Relaxed structures: F-43m ZnTe(100) on P4/nmm AcOCl(001)

2 cells of ZnTe(100) on 2 of AcOCl(001), with [001] along [110]; the film is strained by −1.5% and −1.5% in the plane and +1.7% along its normal. The learned potential PET-MAD placed the film on the substrate, for up to three pairs of terminations. DFT then relaxed up to 6 Å on each side of the interface, with the rest of the substrate held and the rest of the film rigid, and the same atoms of each slab alone.

The interface (12 Ac, 12 Cl, 12 O, 12 Te and 12 Zn atoms), relaxed in r2SCAN+rVV10:
60
Lattice="4.2392 4.2392 0 -4.2392 4.2392 0 0 0 50.4" pbc="T T F"
Cl -2.13 4.247 6.53
Cl 2.109 4.247 6.53
Ac 0.002 2.123 7.891
Ac 0.002 6.362 7.891
O -2.117 2.123 9.144
O 2.122 2.123 9.144
O -4.233 4.242 9.144
O 0.006 4.242 9.144
Ac -2.121 4.242 10.405
Ac 2.118 4.242 10.405
Cl 0 2.12 11.71
Cl 0 6.359 11.71
Cl -2.12 4.239 13.58
Cl 2.12 4.239 13.58
Ac 0 2.12 14.921
Ac 0 6.359 14.921
O 0 0 16.189
O -2.12 2.12 16.189
O 2.12 2.12 16.189
O 0 4.239 16.189
Ac -2.12 4.239 17.458
Ac 2.12 4.239 17.458
Cl 0 2.12 18.799
Cl 0 6.359 18.799
Cl -2.12 4.239 20.668
Cl 2.12 4.239 20.668
Ac 0 2.119 22.001
Ac -0.006 6.359 22.011
O -0.003 0.003 23.271
O -2.119 2.12 23.292
O 2.112 2.12 23.251
O -0.003 4.236 23.272
Ac -2.124 4.235 24.538
Ac 2.115 4.242 24.538
Cl 0.13 2.119 25.898
Cl -0.151 6.358 25.868
Zn 1.962 2.119 27.823
Te -2.158 3.946 28.331
Te 2.081 4.53 28.331
Zn -0.044 4.249 29.893
Zn 4.195 4.228 29.893
Te -0.028 2.119 31.444
Te -0.06 6.358 31.453
Zn 2.074 2.119 32.99
Zn 2.074 6.358 32.99
Te -2.165 4.238 34.537
Te 2.074 4.238 34.537
Zn -0.045 4.238 36.085
Zn 4.194 4.238 36.085
Te -0.045 2.119 37.632
Te -0.045 6.358 37.632
Zn 2.074 2.119 39.179
Zn 2.074 6.358 39.179
Te -2.167 4.224 40.729
Te 2.07 4.252 40.728
Zn -0.047 4.236 42.291
Zn 4.19 4.239 42.288
Te 0.252 2.116 43.907
Te -0.359 6.359 43.901
Zn 2.065 6.36 43.956

The strained slab of F-43m ZnTe(100) alone (12 Te and 12 Zn atoms), relaxed in r2SCAN+rVV10:
24
Lattice="4.2392 4.2392 0 -4.2392 4.2392 0 0 0 28.8" pbc="T T F"
Zn 2.046 2.123 6.53
Te -2.185 3.937 6.581
Te 2.05 4.549 6.581
Zn -0.067 4.241 8.195
Zn 4.172 4.239 8.193
Te -0.055 2.12 9.76
Te -0.086 6.36 9.761
Zn 2.049 2.12 11.304
Zn 2.049 6.359 11.304
Te -2.19 4.239 12.851
Te 2.049 4.239 12.851
Zn -0.07 4.239 14.399
Zn 4.169 4.239 14.399
Te -0.071 2.12 15.946
Te -0.07 6.359 15.946
Zn 2.049 2.12 17.493
Zn 2.049 6.359 17.493
Te -2.192 4.225 19.043
Te 2.045 4.253 19.042
Zn -0.073 4.237 20.605
Zn 4.165 4.24 20.602
Te 0.227 2.117 22.221
Te -0.384 6.36 22.215
Zn 2.039 6.361 22.27

The interface (12 Ac, 12 Cl, 12 O, 12 Te and 12 Zn atoms), relaxed in r2SCAN+rVV10:
60
Lattice="4.2392 4.2392 0 -4.2392 4.2392 0 0 0 53.76" pbc="T T F"
Cl -2.13 4.247 6.585
Cl 2.109 4.247 6.585
Ac 0.002 2.123 7.946
Ac 0.002 6.362 7.946
O -2.117 2.123 9.199
O 2.122 2.123 9.199
O -4.233 4.242 9.199
O 0.006 4.242 9.199
Ac -2.121 4.242 10.46
Ac 2.118 4.242 10.46
Cl 0 2.12 11.765
Cl 0 6.359 11.765
Cl -2.12 4.239 13.635
Cl 2.12 4.239 13.635
Ac 0 2.12 14.976
Ac 0 6.359 14.976
O 0 0 16.244
O -2.12 2.12 16.244
O 2.12 2.12 16.244
O 0 4.239 16.244
Ac -2.12 4.239 17.512
Ac 2.12 4.239 17.512
Cl 0 2.12 18.853
Cl 0 6.359 18.853
Cl -2.12 4.239 20.723
Cl 2.12 4.239 20.723
Ac -0.002 2.112 22.057
Ac 0.004 6.351 22.057
O 0.002 4.23 23.322
O 2.12 6.349 23.331
O -2.119 6.352 23.311
O -0.001 8.469 23.322
Ac -2.119 4.237 24.595
Ac 2.12 4.225 24.577
Cl 0.062 2.087 25.953
Cl -0.06 6.327 25.953
Te -2.118 3.481 28.376
Zn -3.707 4.008 30.212
Zn -0.528 4.008 30.211
Te 0.024 1.848 31.668
Te -0.019 6.087 31.668
Zn -2.117 6.025 33.241
Zn 2.122 5.991 33.208
Te -2.117 3.894 34.766
Te 2.122 3.894 34.766
Zn 0.003 3.894 36.313
Zn 0.003 8.133 36.313
Te 0.003 1.775 37.86
Te 0.003 6.014 37.86
Zn -2.117 6.014 39.408
Zn 2.122 6.014 39.408
Te -2.117 3.894 40.955
Te 2.122 3.894 40.955
Zn -0.016 3.897 42.493
Zn 0.024 8.132 42.494
Te -0.003 1.773 44.052
Te 0.004 6.014 44.059
Zn 2.118 2.33 45.479
Zn 2.125 5.446 45.486
Te 2.115 3.883 47.421

The strained slab of F-43m ZnTe(100) alone (12 Te and 12 Zn atoms), relaxed in r2SCAN+rVV10:
24
Lattice="4.2392 4.2392 0 -4.2392 4.2392 0 0 0 33.6" pbc="T T F"
Te -2.109 3.838 7.22
Zn -3.661 3.85 9.159
Zn -0.559 3.851 9.16
Te 0.009 1.729 10.603
Te 0.008 5.969 10.604
Zn 2.128 5.944 12.163
Zn -2.112 5.986 12.164
Te -2.113 3.846 13.705
Te 2.126 3.846 13.705
Zn 0.007 3.846 15.252
Zn 0.007 8.085 15.252
Te 0.006 1.726 16.799
Te 0.007 5.965 16.799
Zn -2.113 5.965 18.346
Zn 2.126 5.965 18.346
Te -2.113 3.846 19.894
Te 2.126 3.846 19.894
Zn -0.013 3.849 21.432
Zn 0.028 8.084 21.432
Te 0 1.725 22.991
Te 0.008 5.966 22.998
Zn 2.122 2.282 24.418
Zn 2.128 5.398 24.425
Te 2.118 3.834 26.36
